Relaxed point defects in AlSi29C29N (Cm)

Each is one defect in a periodic cell, named by the atoms that it adds and removes. Nearby atoms may have rearranged, and its site needn't be the most stable one. Unless it was free, the lattice is the bulk crystal's, which may come from another functional.

One interstitial N atom (Al3C87N4Si87, charge -2, atomic moments summing to 0.7 μB), loosely relaxed in r2SCAN:
181
Lattice="0 -9.2259 0 7.9977 -4.613 -0.0023 -0.0073 0 25.2331" pbc="T T T"
Al 5.329 -9.24 0.02
Si 5.415 -12.132 0.159
N 4.728 -4.408 0.439
C 2.659 -10.751 1.893
C 2.648 -7.704 1.895
C 7.988 -7.693 1.876
C 5.336 -6.227 1.945
C 0.006 -6.127 1.895
C 5.34 -9.215 1.994
C 2.624 -4.612 2.006
C 7.982 -4.605 1.975
C 5.407 -12.142 2.067
Si 4.463 -4.592 2.37
Si 1.751 -9.23 2.533
Si 7.101 -9.223 2.54
Si 4.446 -7.703 2.543
Si 7.087 -6.16 2.52
Si 1.784 -6.134 2.526
Si 1.773 -3.096 2.517
Si 7.144 -12.275 2.579
Si 4.445 -10.706 2.591
C 1.778 -9.234 4.449
C 1.77 -6.171 4.447
C 7.107 -6.165 4.444
C 4.455 -4.613 4.408
C 1.767 -3.065 4.44
C 7.124 -12.297 4.475
C 4.419 -10.757 4.484
C 7.117 -9.232 4.453
C 4.424 -7.696 4.458
Si 5.319 -6.14 5.026
Si 2.68 -4.613 5.006
Si 7.995 -4.62 5.048
Si 5.322 -3.084 5.034
Si 5.324 -9.22 5.056
Si 2.658 -7.694 5.059
Si 0.007 -6.15 5.068
Si -0.002 -3.074 5.055
Si 2.652 -1.538 5.067
C 2.659 -4.61 6.942
C 5.325 -12.297 6.956
C 7.993 -10.757 6.97
C 5.328 -9.221 6.965
C 2.656 -7.688 6.967
C 7.99 -7.687 6.962
C 5.324 -6.148 6.952
C 7.991 -4.614 6.96
C 2.653 -1.535 6.972
Si 7.101 -12.303 7.563
Si 4.438 -10.766 7.564
Si 1.768 -9.228 7.575
Si 7.103 -9.226 7.571
Si 4.438 -7.687 7.564
Si 7.099 -6.153 7.564
Si 1.775 -6.148 7.565
Si 4.436 -4.614 7.555
Si 1.772 -3.082 7.565
C 7.103 -12.311 9.471
C 4.437 -10.772 9.472
C 1.77 -9.234 9.478
C 7.103 -9.234 9.476
C 4.437 -7.696 9.472
C 1.774 -6.158 9.473
C 7.103 -6.16 9.472
C 4.436 -4.622 9.468
C 1.771 -3.086 9.473
Si 7.992 -10.769 10.082
Si 5.324 -9.231 10.083
Si 2.66 -7.693 10.085
Si 7.991 -7.693 10.084
Si 5.324 -6.155 10.083
Si 2.66 -4.618 10.085
Si 7.99 -4.618 10.084
Si 5.325 -3.082 10.081
Si 2.659 -1.544 10.084
C 7.989 -10.764 11.982
C 5.323 -9.227 11.983
C 2.657 -7.688 11.985
C 7.989 -7.688 11.984
C 5.322 -6.151 11.984
C 2.657 -4.613 11.986
C 7.988 -4.613 11.984
C 5.322 -3.076 11.983
C 2.657 -1.538 11.985
Si 7.1 -12.305 12.602
Si 4.435 -10.768 12.603
Si 1.769 -9.23 12.602
Si 7.101 -9.231 12.601
Si 4.435 -7.693 12.603
Si 1.768 -6.155 12.604
Si 7.1 -6.155 12.603
Si 4.435 -4.617 12.604
Si 1.769 -3.079 12.604
C 7.101 -12.313 14.497
C 4.436 -10.776 14.497
C 1.77 -9.238 14.496
C 7.102 -9.238 14.495
C 4.436 -7.701 14.498
C 1.769 -6.163 14.498
C 7.102 -6.161 14.497
C 4.436 -4.625 14.5
C 1.77 -3.086 14.498
Si 7.988 -10.772 15.123
Si 5.324 -9.236 15.121
Si 2.657 -7.698 15.122
Si 7.989 -7.698 15.119
Si 5.324 -6.16 15.124
Si 2.656 -4.621 15.123
Si 7.991 -4.619 15.121
Si 5.324 -3.083 15.125
Si 2.658 -1.543 15.124
C 7.983 -10.767 17.012
C 5.323 -9.233 17.008
C 2.654 -7.693 17.009
C 7.985 -7.694 17.005
C 5.323 -6.158 17.013
C 2.651 -4.616 17.01
C 7.99 -4.613 17.008
C 5.322 -3.077 17.015
C 2.657 -1.537 17.012
Si 7.098 -9.233 17.647
Si 4.431 -7.706 17.639
Si 1.763 -6.163 17.64
Si 7.11 -6.156 17.636
Si 4.431 -4.621 17.637
Si 1.764 -3.075 17.637
Si 7.101 -12.31 17.65
Si 4.434 -10.768 17.65
Si 1.766 -9.232 17.651
C 7.1 -12.319 19.539
C 4.435 -10.778 19.539
C 1.767 -9.238 19.54
C 7.099 -9.24 19.535
C 4.429 -7.724 19.517
C 1.759 -6.176 19.518
C 7.12 -6.161 19.512
C 4.427 -4.637 19.513
C 1.762 -3.074 19.512
Si 5.339 -6.191 20.11
Si 2.623 -4.621 20.126
Si 7.986 -10.773 20.18
Si 5.326 -9.24 20.197
Si 2.657 -7.699 20.178
Si 7.988 -7.699 20.17
Si 5.319 -3.092 20.16
Si 2.656 -1.544 20.177
Si -0.006 -0.009 20.194
C 5.354 -6.205 21.934
C 2.59 -4.605 21.965
C 5.306 -3.103 22.035
C 2.655 -10.757 22.066
C 7.978 -10.768 22.063
C 5.328 -9.246 22.102
C 2.655 -7.695 22.064
C 7.983 -7.696 22.057
C 7.991 -4.612 22.102
Si 4.394 -4.697 22.475
Si 7.068 -12.294 22.723
Si 4.431 -10.807 22.727
Si 1.783 -9.229 22.711
Si 7.116 -9.235 22.701
Si 4.43 -7.67 22.734
Si 1.776 -6.158 22.725
Si 7.068 -6.173 22.694
Si 1.765 -3.079 22.694
N 4.1 -5.262 23.994
C 7.003 -6.233 24.548
C 7.042 -12.201 24.573
C 4.384 -10.85 24.579
N 1.836 -9.25 24.564
N 7.199 -9.231 24.563
C 4.391 -7.714 24.594
C 1.686 -6.264 24.579
C 1.73 -3.026 24.556
Si 2.664 -7.693 25.217
Si 7.984 -7.666 25.203
Si 0.009 -6.168 25.228
Si 5.227 -6.094 25.186
Al 2.761 -4.645 25.209
Al 7.935 -4.617 25.226
Si 2.659 -1.57 25.219

One interstitial C atom (Al3C88N3Si87, charge +2), loosely relaxed in r2SCAN:
181
Lattice="0 -9.2259 0 7.9977 -4.613 -0.0023 -0.0073 0 25.2331" pbc="T T T"
C 7.778 -10.38 1.452
C 0 -3.077 1.846
C 5.316 -9.233 1.929
C 2.684 -7.743 1.868
C 5.322 -6.148 1.874
C 5.339 -3.103 1.882
C 2.668 -1.551 1.877
C 0.025 -0.064 1.947
C 2.672 -4.643 1.963
C 0.252 -6.617 2.269
Si 4.448 -10.779 2.537
Si 4.456 -7.712 2.523
Si 7.106 -6.175 2.525
Si 1.788 -3.103 2.536
Si 1.784 -9.268 2.562
Si 6.988 -9.042 2.577
Si 4.433 -4.63 2.553
Si 7.016 -12.58 2.666
Si 2.042 -6.208 2.673
C 4.448 -10.8 4.431
C 1.791 -9.251 4.448
C 7.13 -9.261 4.417
C 4.447 -7.714 4.424
C 7.113 -6.194 4.425
C 4.459 -4.639 4.444
C 1.78 -3.098 4.431
C 7.089 -12.356 4.496
C 1.819 -6.183 4.503
Si 5.33 -9.255 5.071
Si 2.689 -7.734 5.112
Si 0.011 -6.184 5.087
Si 5.338 -6.178 5.081
Si 2.685 -4.615 5.101
Si 0.014 -3.097 5.086
Si 5.312 -3.099 5.112
Si 2.672 -1.562 5.08
Si 0.016 -0.052 5.099
C 5.336 -9.241 6.954
C 2.673 -7.707 6.98
C 0.002 -6.164 6.96
C 5.334 -6.165 6.963
C 2.671 -4.62 6.974
C 0.003 -3.091 6.964
C 5.328 -3.087 6.979
C 2.669 -1.552 6.963
C 0.004 -0.02 6.972
Si 7.11 -12.32 7.602
Si 4.443 -10.778 7.607
Si 1.782 -9.247 7.61
Si 7.111 -9.242 7.6
Si 4.451 -7.706 7.605
Si 1.783 -6.166 7.604
Si 7.11 -6.171 7.605
Si 4.446 -4.63 7.61
Si 1.781 -3.089 7.609
C 7.113 -12.318 9.484
C 4.444 -10.777 9.489
C 1.779 -9.243 9.489
C 7.11 -9.243 9.484
C 4.447 -7.704 9.487
C 1.779 -6.167 9.486
C 7.109 -6.167 9.486
C 4.446 -4.632 9.49
C 1.778 -3.09 9.49
Si 5.333 -9.236 10.119
Si 2.668 -7.701 10.118
Si 0.001 -6.162 10.118
Si 5.333 -6.163 10.122
Si 2.667 -4.624 10.118
Si -0.001 -3.086 10.12
Si 5.333 -3.086 10.115
Si 2.666 -1.548 10.121
Si 0.001 -0.012 10.119
C 5.328 -12.299 12.003
C -0.004 -9.224 12.007
C 5.329 -9.225 12.006
C 2.662 -7.686 12.006
C -0.004 -6.149 12.006
C 5.328 -6.148 12.009
C 2.662 -4.61 12.005
C -0.003 -3.074 12.007
C 2.663 -1.538 12.008
Si 7.105 -12.302 12.627
Si 4.441 -10.765 12.63
Si 1.775 -9.227 12.628
Si 7.107 -9.227 12.629
Si 4.44 -7.69 12.629
Si 1.774 -6.151 12.629
Si 7.107 -6.152 12.629
Si 4.44 -4.613 12.629
Si 1.774 -3.077 12.632
C 7.106 -12.301 14.521
C 4.44 -10.764 14.524
C 1.773 -9.224 14.523
C 7.106 -9.226 14.524
C 4.438 -7.688 14.523
C 1.773 -6.151 14.523
C 7.105 -6.15 14.523
C 4.44 -4.613 14.524
C 1.773 -3.075 14.526
Si 5.328 -12.296 15.139
Si 2.661 -10.758 15.138
Si -0.005 -9.22 15.139
Si 5.327 -9.22 15.138
Si 2.661 -7.683 15.141
Si 7.992 -7.683 15.14
Si -0.005 -6.146 15.14
Si 5.327 -6.146 15.14
Si 2.661 -4.609 15.138
C 7.988 -13.82 17.036
C 5.323 -12.283 17.04
C 2.658 -10.747 17.038
C 7.989 -10.746 17.04
C 5.322 -9.209 17.038
C 2.657 -7.67 17.042
C 7.99 -7.67 17.041
C 5.323 -6.133 17.04
C 2.657 -4.595 17.037
Si 7.102 -12.287 17.647
Si 4.434 -10.748 17.648
Si 1.768 -9.213 17.644
Si 7.098 -9.211 17.644
Si 4.435 -7.674 17.647
Si 1.769 -6.133 17.649
Si 7.101 -6.133 17.646
Si 4.433 -4.598 17.645
Si 1.772 -3.061 17.65
C 1.766 -9.212 19.549
C 4.432 -4.6 19.549
C 7.101 -12.288 19.559
C 4.434 -10.748 19.556
C 7.095 -9.207 19.551
C 4.432 -7.671 19.554
C 1.771 -6.133 19.561
C 7.1 -6.128 19.553
C 1.772 -3.061 19.557
Si 7.986 -10.74 20.144
Si 7.99 -7.661 20.141
Si 5.316 -12.286 20.15
Si 2.655 -10.741 20.158
Si -0.004 -9.207 20.168
Si 5.314 -9.204 20.159
Si 2.653 -7.675 20.152
Si 5.32 -6.129 20.155
Si 2.662 -4.59 20.167
C 7.99 -7.644 22.036
C 5.309 -12.28 22.057
C 2.651 -10.73 22.067
C 7.976 -10.72 22.062
C -0.004 -9.197 22.103
C 5.305 -9.195 22.082
C 2.646 -7.669 22.06
C 5.314 -6.114 22.062
C 2.663 -4.58 22.1
Si 7.077 -12.274 22.649
Si 7.09 -9.158 22.582
Si 4.42 -10.757 22.688
Si 1.783 -9.204 22.67
Si 4.416 -7.645 22.68
Si 1.771 -6.136 22.653
Si 7.084 -6.135 22.679
Si 4.448 -4.588 22.67
Si 1.758 -3.034 22.685
N 7.149 -9.139 24.424
C 7.035 -12.214 24.532
C 1.71 -6.208 24.534
C 7.032 -6.199 24.549
C 4.375 -10.835 24.565
N 1.857 -9.208 24.565
C 4.364 -7.584 24.55
N 4.523 -4.594 24.562
C 1.713 -2.989 24.56
Si 7.936 -10.68 24.842
Al 7.985 -13.821 25.19
Si 5.318 -12.279 25.197
Al 5.297 -9.198 25.165
Si 2.646 -7.664 25.19
Si 7.979 -7.638 25.158
Si 5.315 -6.147 25.196
Al 2.65 -4.601 25.201
Si 2.654 -1.542 25.206

One interstitial C atom (Al3C88N3Si87, charge -2), loosely relaxed in r2SCAN:
181
Lattice="0 -9.2259 0 7.9977 -4.613 -0.0023 -0.0073 0 25.2331" pbc="T T T"
Al 2.662 -4.617 0.001
Al 7.992 -4.619 0.032
Si 2.724 -7.641 0.122
Si 2.727 -1.595 0.123
C -0.001 -6.14 1.903
C 5.326 -6.136 1.899
C 0 -3.075 1.903
C 5.324 -3.082 1.902
C 5.339 -9.219 1.986
C 2.704 -7.632 2.01
C 2.678 -4.606 1.991
C 7.945 -4.605 2.045
C 2.705 -1.58 2.01
Si 7.102 -12.31 2.544
Si 1.762 -9.224 2.457
Si 7.105 -9.224 2.538
Si 7.105 -6.136 2.542
Si 4.439 -4.612 2.548
Si 4.464 -10.766 2.565
Si 4.462 -7.682 2.565
Si 1.79 -6.13 2.563
Si 1.791 -3.092 2.563
C 1.79 -9.231 4.434
C 7.105 -12.285 4.461
C 4.459 -10.773 4.473
C 7.124 -9.229 4.456
C 4.457 -7.686 4.472
C 1.769 -6.152 4.471
C 7.104 -6.174 4.46
C 4.459 -4.617 4.462
C 1.77 -3.082 4.471
Si 2.666 -10.758 5.049
Si 0.01 -9.226 5.027
Si 2.664 -7.696 5.048
Si 5.339 -12.299 5.074
Si 5.342 -9.226 5.061
Si 5.339 -6.153 5.073
Si 0 -6.147 5.074
Si 2.668 -4.613 5.061
Si 0 -3.079 5.073
C 5.331 -12.297 6.978
C 2.666 -10.757 6.966
C -0.001 -9.22 6.956
C 5.335 -9.22 6.97
C 2.666 -7.681 6.965
C -0.002 -6.142 6.979
C 5.332 -6.142 6.977
C 2.668 -4.607 6.97
C -0.002 -3.071 6.978
Si 7.111 -12.302 7.575
Si 4.442 -10.76 7.575
Si 1.776 -9.223 7.568
Si 7.109 -9.223 7.584
Si 4.443 -7.687 7.575
Si 1.778 -6.149 7.576
Si 7.111 -6.145 7.575
Si 4.443 -4.61 7.581
Si 1.779 -3.072 7.575
C 7.111 -12.307 9.48
C 4.444 -10.767 9.48
C 1.776 -9.23 9.477
C 7.109 -9.23 9.484
C 4.444 -7.693 9.479
C 1.779 -6.155 9.481
C 7.111 -6.153 9.48
C 4.444 -4.617 9.482
C 1.779 -3.079 9.48
Si 5.332 -12.301 10.092
Si 2.665 -10.763 10.092
Si 0.001 -9.226 10.095
Si 5.331 -9.226 10.093
Si 2.665 -7.69 10.092
Si 0.001 -6.152 10.094
Si 5.332 -6.151 10.092
Si 2.666 -4.613 10.093
Si 0.001 -3.075 10.094
C 5.329 -12.295 11.99
C 2.663 -10.758 11.99
C -0.003 -9.221 11.994
C 5.329 -9.221 11.99
C 2.663 -7.684 11.99
C -0.002 -6.146 11.991
C 5.329 -6.146 11.99
C 2.662 -4.608 11.989
C -0.002 -3.07 11.991
Si 7.107 -12.3 12.61
Si 4.441 -10.762 12.61
Si 1.775 -9.225 12.613
Si 7.107 -9.224 12.608
Si 4.441 -7.688 12.61
Si 1.776 -6.149 12.61
Si 7.107 -6.15 12.61
Si 4.441 -4.612 12.608
Si 1.776 -3.074 12.61
C 7.107 -12.305 14.502
C 4.442 -10.769 14.501
C 1.776 -9.231 14.506
C 7.108 -9.231 14.498
C 4.442 -7.695 14.502
C 1.777 -6.156 14.502
C 7.107 -6.157 14.502
C 4.442 -4.618 14.497
C 1.777 -3.08 14.502
Si 5.332 -9.228 15.129
Si 2.665 -7.689 15.132
Si 5.327 -6.151 15.127
Si -0.001 -6.149 15.129
Si 2.665 -4.615 15.128
Si -0.001 -3.08 15.129
Si 5.327 -3.078 15.127
Si 2.665 -1.541 15.132
Si -0.004 -0.002 15.131
C 7.988 -13.834 17.012
C 5.322 -12.297 17.01
C 2.663 -10.762 17.019
C 5.332 -9.221 17.014
C 2.663 -7.681 17.019
C -0.004 -6.14 17.012
C 5.322 -6.145 17.01
C 2.662 -4.608 17.013
C -0.003 -3.075 17.013
Si 7.098 -12.288 17.635
Si 1.773 -9.225 17.642
Si 4.447 -7.69 17.65
Si 7.098 -6.161 17.635
Si 4.447 -10.76 17.65
Si 7.106 -9.225 17.659
Si 1.772 -6.142 17.652
Si 4.437 -4.612 17.654
Si 1.773 -3.081 17.653
C 7.091 -12.283 19.501
C 4.454 -10.764 19.531
C 1.765 -9.232 19.515
C 7.109 -9.231 19.549
C 4.453 -7.696 19.529
C 7.092 -6.178 19.501
C 1.772 -6.144 19.533
C 4.438 -4.618 19.541
C 1.773 -3.09 19.535
Si 2.674 -7.673 20.136
Si 7.94 -4.614 20.089
Si 2.676 -1.553 20.14
Si 5.334 -9.226 20.202
Si -0.002 -6.154 20.187
Si 5.328 -6.151 20.183
Si 2.666 -4.614 20.209
Si -0.002 -3.075 20.187
Si 5.327 -3.076 20.185
C 7.884 -4.612 21.895
C 2.68 -10.765 21.99
C 2.678 -7.672 21.979
C 5.32 -12.293 22.071
C 5.34 -9.22 22.116
C -0.001 -6.147 22.079
C 5.322 -6.147 22.068
C 2.666 -4.609 22.119
C 0.001 -3.071 22.079
Si 1.697 -9.22 22.393
Si 7.118 -12.319 22.717
Si 4.414 -10.775 22.725
Si 7.133 -9.225 22.721
Si 4.413 -7.673 22.721
Si 1.776 -6.199 22.737
Si 7.117 -6.135 22.716
Si 4.46 -4.611 22.705
Si 1.779 -3.025 22.736
N 1.224 -9.21 23.927
C 7.035 -12.226 24.58
C 4.403 -10.872 24.579
N 7.208 -9.227 24.575
C 4.398 -7.586 24.574
C 1.739 -6.239 24.597
C 7.029 -6.247 24.584
N 4.539 -4.613 24.574
C 1.749 -3.003 24.594
C 1.97 -9.236 25.131
Si 5.341 -12.285 25.221
Al 5.301 -9.227 25.224
Si 0.007 -6.19 25.222
Si 5.337 -6.168 25.222
Si 0.014 -3.037 25.225

One interstitial C atom (Al3C88N3Si87, charge +1, atomic moments summing to 0.5 μB), loosely relaxed in r2SCAN:
181
Lattice="0 -9.2259 0 7.9977 -4.613 -0.0023 -0.0073 0 25.2331" pbc="T T T"
C 7.751 -10.333 1.404
C 7.975 -7.675 1.85
C 5.272 -9.212 1.944
C 2.692 -7.75 1.871
C 5.317 -6.139 1.881
C 5.34 -3.089 1.896
C 2.653 -1.559 1.882
C 2.667 -4.648 1.969
C 0.018 -0.036 1.965
C 0.237 -6.566 2.281
Si 4.438 -10.77 2.535
Si 6.966 -9.075 2.537
Si 4.437 -7.703 2.529
Si 7.1 -6.155 2.527
Si 1.768 -3.115 2.529
Si 1.778 -9.262 2.56
Si 1.996 -6.229 2.648
Si 4.429 -4.621 2.554
Si 7.04 -12.51 2.692
C 4.438 -10.807 4.437
C 7.118 -9.273 4.404
C 4.441 -7.713 4.435
C 7.103 -6.2 4.432
C 1.77 -3.105 4.432
C 7.073 -12.377 4.534
C 1.785 -9.256 4.455
C 1.815 -6.193 4.506
C 4.45 -4.643 4.452
Si 5.325 -9.26 5.06
Si 2.682 -7.734 5.11
Si 0.003 -6.197 5.072
Si 5.331 -6.18 5.081
Si 2.675 -4.628 5.092
Si 0.002 -3.109 5.07
Si 5.306 -3.11 5.118
Si 2.664 -1.568 5.075
Si 0.003 -0.058 5.103
C 5.331 -9.246 6.954
C 2.668 -7.715 6.987
C 7.994 -7.712 6.958
C -0.002 -6.169 6.961
C 5.33 -6.168 6.97
C 2.665 -4.626 6.976
C 5.318 -3.093 6.991
C 2.663 -1.558 6.967
C 0.002 -0.031 6.982
Si 7.107 -12.326 7.594
Si 4.437 -10.782 7.602
Si 1.778 -9.254 7.608
Si 7.107 -9.25 7.59
Si 4.447 -7.712 7.6
Si 1.776 -6.172 7.596
Si 7.107 -6.178 7.6
Si 4.439 -4.635 7.608
Si 1.774 -3.096 7.599
C 7.109 -12.323 9.484
C 4.441 -10.781 9.49
C 1.777 -9.248 9.493
C 7.108 -9.248 9.481
C 4.445 -7.71 9.488
C 1.777 -6.171 9.486
C 7.108 -6.174 9.488
C 4.442 -4.636 9.493
C 1.775 -3.095 9.489
Si 5.332 -9.241 10.113
Si 2.665 -7.704 10.112
Si -0.001 -6.167 10.11
Si 5.331 -6.168 10.115
Si 2.663 -4.629 10.113
Si -0.002 -3.093 10.114
Si 5.331 -3.091 10.111
Si 2.664 -1.554 10.116
Si -0.002 -0.017 10.113
C 5.329 -9.227 12.004
C 2.663 -7.689 12.003
C -0.004 -6.152 12.002
C 5.328 -6.153 12.005
C 2.661 -4.614 12.004
C 7.993 -4.615 12.002
C -0.004 -3.078 12.005
C 5.328 -3.076 12.002
C 2.662 -1.54 12.006
Si 7.106 -12.305 12.622
Si 4.44 -10.768 12.625
Si 1.774 -9.23 12.624
Si 7.107 -9.23 12.625
Si 4.44 -7.692 12.625
Si 1.773 -6.155 12.624
Si 7.106 -6.155 12.624
Si 4.44 -4.616 12.624
Si 1.773 -3.08 12.626
C 7.106 -12.302 14.517
C 4.441 -10.766 14.519
C 1.775 -9.227 14.519
C 7.107 -9.227 14.52
C 4.44 -7.69 14.519
C 1.775 -6.152 14.519
C 7.107 -6.152 14.519
C 4.441 -4.614 14.519
C 1.775 -3.077 14.52
Si 5.329 -12.297 15.137
Si 2.663 -10.76 15.137
Si -0.003 -9.222 15.136
Si 5.328 -9.223 15.136
Si 2.662 -7.685 15.138
Si -0.003 -6.148 15.139
Si 5.328 -6.147 15.136
Si 2.662 -4.61 15.136
Si -0.003 -3.071 15.14
C 7.992 -13.82 17.03
C 5.327 -12.283 17.035
C 2.661 -10.747 17.034
C 5.325 -9.208 17.033
C 2.66 -7.67 17.036
C -0.005 -6.133 17.038
C 5.326 -6.133 17.033
C 2.66 -4.595 17.033
C -0.005 -3.056 17.038
Si 7.105 -12.288 17.65
Si 4.438 -10.748 17.649
Si 1.771 -9.212 17.646
Si 7.102 -9.21 17.647
Si 4.439 -7.673 17.648
Si 7.104 -6.131 17.648
Si 4.437 -4.598 17.647
Si 1.776 -3.061 17.65
Si 1.774 -6.134 17.652
C 1.773 -9.213 19.545
C 7.102 -9.206 19.546
C 4.439 -7.671 19.548
C 7.105 -6.127 19.548
C 4.438 -4.597 19.545
C 7.106 -12.286 19.555
C 4.439 -10.747 19.551
C 1.777 -6.132 19.556
C 1.778 -3.06 19.551
Si -0.002 -3.046 20.147
Si 5.323 -12.284 20.158
Si 2.661 -10.74 20.165
Si 0.002 -9.204 20.173
Si 5.32 -9.204 20.163
Si 2.661 -7.675 20.156
Si -0.004 -6.125 20.153
Si 5.326 -6.126 20.16
Si 2.669 -4.588 20.173
C -0.003 -3.026 22.034
C 5.317 -12.278 22.057
C 2.658 -10.728 22.069
C 7.987 -10.715 22.054
C 0.005 -9.193 22.097
C 5.313 -9.193 22.075
C 2.658 -7.671 22.052
C 5.321 -6.111 22.061
C 2.673 -4.577 22.096
Si 7.098 -9.155 22.589
Si 7.089 -12.266 22.662
Si 4.429 -10.754 22.698
Si 1.79 -9.201 22.681
Si 4.426 -7.643 22.689
Si 1.784 -6.139 22.658
Si 7.092 -6.128 22.689
Si 4.457 -4.584 22.685
Si 1.762 -3.035 22.691
N 7.153 -9.123 24.404
C 7.055 -12.193 24.525
C 1.733 -6.212 24.516
C 4.38 -10.83 24.569
N 1.864 -9.208 24.565
C 4.379 -7.586 24.553
C 7.042 -6.184 24.555
N 4.534 -4.584 24.565
C 1.716 -2.99 24.56
Si 7.965 -10.649 24.886
Al 7.988 -13.798 25.21
Si 5.342 -12.263 25.212
Al 5.312 -9.2 25.189
Si 2.657 -7.661 25.198
Si 7.979 -7.635 25.167
Si 5.321 -6.142 25.205
Al 2.65 -4.606 25.215
Si 2.656 -1.543 25.214

One interstitial C atom (Al3C88N3Si87, charge -1, atomic moments summing to 0.6 μB), loosely relaxed in r2SCAN:
181
Lattice="0 -9.2259 0 7.9977 -4.613 -0.0023 -0.0073 0 25.2331" pbc="T T T"
Al 2.658 -4.613 0.001
Si 2.738 -7.584 0.145
Si 2.748 -1.642 0.135
C 0.014 -6.135 1.896
C 5.349 -6.129 1.893
C 0.013 -3.077 1.895
C 5.347 -3.085 1.895
C 0.029 -9.218 1.975
C 5.352 -9.218 1.983
C 2.717 -7.63 2.016
C 2.694 -4.604 1.986
C 2.715 -1.576 2.01
Si 7.136 -12.309 2.526
Si 1.808 -9.222 2.53
Si 7.116 -9.223 2.542
Si 7.137 -6.135 2.526
Si 4.485 -10.766 2.569
Si 4.485 -7.679 2.571
Si 1.803 -6.121 2.573
Si 4.453 -4.61 2.553
Si 1.802 -3.095 2.57
C 7.126 -12.295 4.44
C 7.125 -6.161 4.44
C 4.474 -10.774 4.469
C 1.808 -9.229 4.452
C 7.138 -9.228 4.451
C 4.474 -7.682 4.469
C 1.784 -6.15 4.471
C 4.471 -4.616 4.457
C 1.784 -3.081 4.469
Si 0.023 -9.224 5.046
Si 5.356 -12.302 5.074
Si 2.686 -10.764 5.064
Si 5.357 -9.225 5.066
Si 2.685 -7.686 5.063
Si 0.014 -6.149 5.074
Si 5.356 -6.148 5.073
Si 2.682 -4.611 5.069
Si 0.014 -3.075 5.073
C 5.346 -12.297 6.972
C 2.679 -10.757 6.968
C 0.012 -9.219 6.958
C 5.346 -9.219 6.968
C 2.679 -7.68 6.967
C 0.009 -6.144 6.973
C 5.346 -6.141 6.972
C 2.681 -4.606 6.97
C 0.009 -3.068 6.972
Si 7.123 -12.301 7.581
Si 4.457 -10.761 7.581
Si 1.789 -9.223 7.577
Si 7.12 -9.223 7.585
Si 4.457 -7.685 7.58
Si 1.789 -6.148 7.582
Si 7.122 -6.145 7.581
Si 4.457 -4.61 7.586
Si 1.79 -3.072 7.581
C 7.119 -12.306 9.48
C 4.452 -10.767 9.48
C 1.785 -9.23 9.479
C 7.117 -9.229 9.482
C 4.452 -7.692 9.479
C 1.786 -6.155 9.481
C 7.119 -6.153 9.48
C 4.451 -4.617 9.483
C 1.786 -3.079 9.48
Si 5.339 -12.301 10.096
Si 2.673 -10.764 10.097
Si 0.008 -9.226 10.1
Si 5.338 -9.226 10.097
Si 2.673 -7.689 10.097
Si 0.007 -6.151 10.098
Si 5.339 -6.151 10.096
Si 2.672 -4.613 10.097
Si 0.007 -3.075 10.099
C 5.331 -12.296 11.992
C 2.665 -10.758 11.993
C -0.001 -9.221 11.995
C 5.33 -9.221 11.993
C 2.665 -7.684 11.993
C -0.001 -6.146 11.994
C 5.331 -6.146 11.992
C 2.665 -4.608 11.992
C -0.001 -3.07 11.994
Si 7.108 -12.3 12.613
Si 4.442 -10.762 12.612
Si 1.776 -9.225 12.615
Si 7.108 -9.225 12.61
Si 4.442 -7.687 12.612
Si 1.777 -6.15 12.613
Si 7.108 -6.149 12.613
Si 4.442 -4.612 12.612
Si 1.777 -3.074 12.613
C 7.102 -12.306 14.505
C 4.437 -10.768 14.505
C 1.771 -9.232 14.509
C 7.103 -9.231 14.502
C 4.437 -7.695 14.505
C 1.771 -6.156 14.506
C 7.103 -6.158 14.506
C 4.437 -4.619 14.503
C 1.771 -3.081 14.506
Si 7.99 -10.763 15.127
Si 5.326 -9.228 15.128
Si 2.659 -7.69 15.132
Si 7.991 -7.693 15.128
Si 5.321 -6.153 15.126
Si 2.659 -4.615 15.129
Si 7.988 -4.615 15.127
Si 5.321 -3.078 15.127
Si 2.659 -1.541 15.132
C 7.983 -10.756 17.015
C 5.319 -9.222 17.018
C 2.651 -7.683 17.024
C 7.983 -7.689 17.016
C 5.311 -6.147 17.014
C 2.652 -4.61 17.018
C 7.976 -4.609 17.017
C 5.311 -3.072 17.014
C 2.651 -1.537 17.024
Si 7.086 -12.291 17.633
Si 4.433 -10.761 17.647
Si 1.758 -9.227 17.64
Si 4.433 -7.691 17.647
Si 7.086 -6.162 17.633
Si 1.761 -6.145 17.649
Si 1.761 -3.082 17.65
Si 7.093 -9.227 17.653
Si 4.425 -4.613 17.651
C 7.076 -12.287 19.509
C 4.433 -10.763 19.535
C 1.745 -9.234 19.524
C 7.091 -9.233 19.55
C 4.431 -7.7 19.534
C 7.075 -6.179 19.508
C 1.758 -6.147 19.538
C 4.421 -4.62 19.544
C 1.757 -3.091 19.539
Si 2.653 -7.679 20.137
Si 7.922 -4.617 20.092
Si 2.655 -1.553 20.139
Si 7.98 -10.767 20.175
Si 5.317 -9.227 20.196
Si 7.979 -7.692 20.174
Si 5.307 -6.156 20.172
Si 2.648 -4.616 20.201
Si 5.307 -3.076 20.174
C 7.861 -4.614 21.916
C 2.646 -7.686 21.994
C 2.65 -1.536 22.001
C 7.98 -10.759 22.073
C 5.32 -9.222 22.119
C 7.98 -7.687 22.072
C 5.292 -6.152 22.063
C 2.648 -4.611 22.12
C 5.293 -3.067 22.066
Si 1.659 -9.229 22.4
Si 7.082 -12.303 22.694
Si 4.392 -10.773 22.718
Si 7.115 -9.226 22.708
Si 4.389 -7.68 22.716
Si 1.758 -6.198 22.729
Si 7.077 -6.153 22.691
Si 4.441 -4.612 22.698
Si 1.761 -3.032 22.727
N 1.256 -9.209 23.979
C 7.02 -12.208 24.56
C 4.401 -10.866 24.581
N 7.203 -9.225 24.57
C 4.396 -7.594 24.579
C 7.013 -6.253 24.561
C 1.728 -6.234 24.597
N 4.531 -4.613 24.573
C 1.736 -3.001 24.592
C 2.086 -9.228 25.049
Si 5.333 -12.285 25.22
Al 5.311 -9.226 25.229
Si 0 -6.178 25.221
Si 5.328 -6.167 25.219
Al 7.892 -4.609 25.208
Si 0.004 -3.046 25.22
